Relaxed crystal structures

Mg5Ga3 (I4/mcm), relaxed in r2SCAN:
{"group": "I4/mcm", "cell": {"a": 10.655, "c": 5.545}, "sites": [["Mg", "4b", 0, 0.5, 0.25], ["Mg", "16k", 0.0772, 0.2193, 0], ["Ga", "4a", 0, 0, 0.25], ["Ga", "8h", 0.165, 0.665, 0]]}

Mg5In2Ga (I4/mcm), relaxed in r2SCAN:
{"group": "I4/mcm", "cell": {"a": 11.133, "c": 5.648}, "sites": [["Mg", "4b", 0, 0.5, 0.25], ["Mg", "16k", 0.0737, 0.2138, 0], ["Ga", "4a", 0, 0, 0.25], ["In", "8h", 0.1664, 0.6664, 0]]}

Mg5Cd2Ga (I4/mcm), relaxed in r2SCAN:
{"group": "I4/mcm", "cell": {"a": 10.979, "c": 5.591}, "sites": [["Mg", "4b", 0, 0.5, 0.25], ["Mg", "16k", 0.0748, 0.2156, 0], ["Ga", "4a", 0, 0, 0.25], ["Cd", "8h", 0.1658, 0.6658, 0]]}

LiMg4Cd2Ga (I4/mcm), relaxed in r2SCAN:
{"group": "I4/mcm", "cell": {"a": 11.092, "c": 5.281}, "sites": [["Li", "4b", 0, 0.5, 0.25], ["Mg", "16k", 0.0771, 0.2181, 0], ["Ga", "4a", 0, 0, 0.25], ["Cd", "8h", 0.1619, 0.6619, 0]]}

Mg4Ga3Al (I4/mcm), relaxed in r2SCAN:
{"group": "I4/mcm", "cell": {"a": 10.783, "c": 5.187}, "sites": [["Al", "4b", 0, 0.5, 0.25], ["Mg", "16k", 0.0824, 0.2207, 0], ["Ga", "4a", 0, 0, 0.25], ["Ga", "8h", 0.156, 0.656, 0]]}

Mg2ZnGa (I4/mcm), relaxed in r2SCAN:
{"group": "I4/mcm", "cell": {"a": 10.774, "c": 5.053}, "sites": [["Zn", "4b", 0, 0.5, 0.25], ["Mg", "16k", 0.0829, 0.2188, 0], ["Zn", "4a", 0, 0, 0.25], ["Ga", "8h", 0.1551, 0.6551, 0]]}

Mg2CdGa (I4/mcm), relaxed in r2SCAN:
{"group": "I4/mcm", "cell": {"a": 11.19, "c": 5.247}, "sites": [["Ga", "4b", 0, 0.5, 0.25], ["Mg", "16k", 0.0794, 0.2155, 0], ["Ga", "4a", 0, 0, 0.25], ["Cd", "8h", 0.1612, 0.6612, 0]]}

Mg5Hg2Ga (I4/mcm), relaxed in r2SCAN:
{"group": "I4/mcm", "cell": {"a": 10.835, "c": 5.603}, "sites": [["Mg", "4b", 0, 0.5, 0.25], ["Mg", "16k", 0.0777, 0.2152, 0], ["Ga", "4a", 0, 0, 0.25], ["Hg", "8h", 0.1626, 0.6626, 0]]}

LiHg2Cd4Ga (I4/mcm), relaxed in r2SCAN:
{"group": "I4/mcm", "cell": {"a": 10.82, "c": 5.838}, "sites": [["Li", "4b", 0, 0.5, 0.25], ["Cd", "16k", 0.0792, 0.2242, 0], ["Ga", "4a", 0, 0, 0.25], ["Hg", "8h", 0.1575, 0.6575, 0]]}

Mg5HgGa2 (I4/mcm), relaxed in r2SCAN:
{"group": "I4/mcm", "cell": {"a": 10.701, "c": 5.724}, "sites": [["Mg", "4b", 0, 0.5, 0.25], ["Mg", "16k", 0.0773, 0.2259, 0], ["Hg", "4a", 0, 0, 0.25], ["Ga", "8h", 0.1653, 0.6653, 0]]}

Mg5ZnGa2 (I4/mcm), relaxed in r2SCAN:
{"group": "I4/mcm", "cell": {"a": 10.693, "c": 5.412}, "sites": [["Mg", "4b", 0, 0.5, 0.25], ["Mg", "16k", 0.0781, 0.2189, 0], ["Zn", "4a", 0, 0, 0.25], ["Ga", "8h", 0.1641, 0.6641, 0]]}

Mg5Tl2Ga (I4/mcm), relaxed in r2SCAN:
{"group": "I4/mcm", "cell": {"a": 11.111, "c": 5.716}, "sites": [["Mg", "4b", 0, 0.5, 0.25], ["Mg", "16k", 0.0738, 0.2129, 0], ["Ga", "4a", 0, 0, 0.25], ["Tl", "8h", 0.1662, 0.6662, 0]]}

Mg4Hg2CdGa (I4/mcm), relaxed in r2SCAN:
{"group": "I4/mcm", "cell": {"a": 10.943, "c": 5.55}, "sites": [["Cd", "4b", 0, 0.5, 0.25], ["Mg", "16k", 0.0752, 0.2151, 0], ["Ga", "4a", 0, 0, 0.25], ["Hg", "8h", 0.1694, 0.6694, 0]]}

Mg5In2Ga (I4/mcm), relaxed in LDA:
{"group": "I4/mcm", "cell": {"a": 10.979, "c": 5.561}, "sites": [["Mg", "4b", 0, 0.5, 0.25], ["Mg", "16k", 0.0738, 0.2146, 0], ["Ga", "4a", 0, 0, 0.25], ["In", "8h", 0.1666, 0.6666, 0]]}
